Relaxed structures: P-3m1 Ta2C(0001) on P63/mmc Ta2AlC(0001)

1 cell of Ta2C(0001) on 1 of Ta2AlC(0001), with [2-1-10] along [11-20]; the film is strained by −1.1% and −1.1% in the plane and +0.9% along its normal. The learned potential PET-MAD placed the film on the substrate, for up to three pairs of terminations. DFT then relaxed up to 6 Å on each side of the interface, with the rest of the substrate held and the rest of the film rigid, and the same atoms of each slab alone.

The interface (2 Al, 5 C and 10 Ta atoms), relaxed in r2SCAN+rVV10:
17
Lattice="3.0678 0 0 -1.5339 2.6568 0 0 0 40.32" pbc="T T F"
Al 0 1.766 6.872
Ta 1.533 0.887 9.097
C 0.001 0 10.349
Ta 0 1.771 11.617
Al 1.534 0.886 13.836
Ta -0.006 1.774 16.063
C 1.532 2.656 17.331
Ta 1.544 0.878 18.576
Ta -0.023 1.782 21.024
C 3.051 0.007 22.288
Ta 1.523 0.889 23.549
Ta -0.041 1.792 25.995
C 3.027 0.021 27.263
Ta 1.493 0.906 28.53
Ta -0.037 1.796 30.952
C 3.031 0.025 32.221
Ta 1.494 0.911 33.505

The strained slab of P-3m1 Ta2C(0001) alone (3 C and 6 Ta atoms), relaxed in r2SCAN+rVV10:
9
Lattice="3.0678 0 0 -1.5339 2.6568 0 0 0 25.6" pbc="T T F"
Ta -0.001 1.759 6.582
C 1.539 2.641 7.82
Ta 1.547 0.866 9.071
Ta -0.018 1.769 11.532
C 1.516 2.654 12.8
Ta 1.516 0.883 14.067
Ta -0.013 1.773 16.489
C 3.054 0.002 17.759
Ta 1.517 0.888 19.042
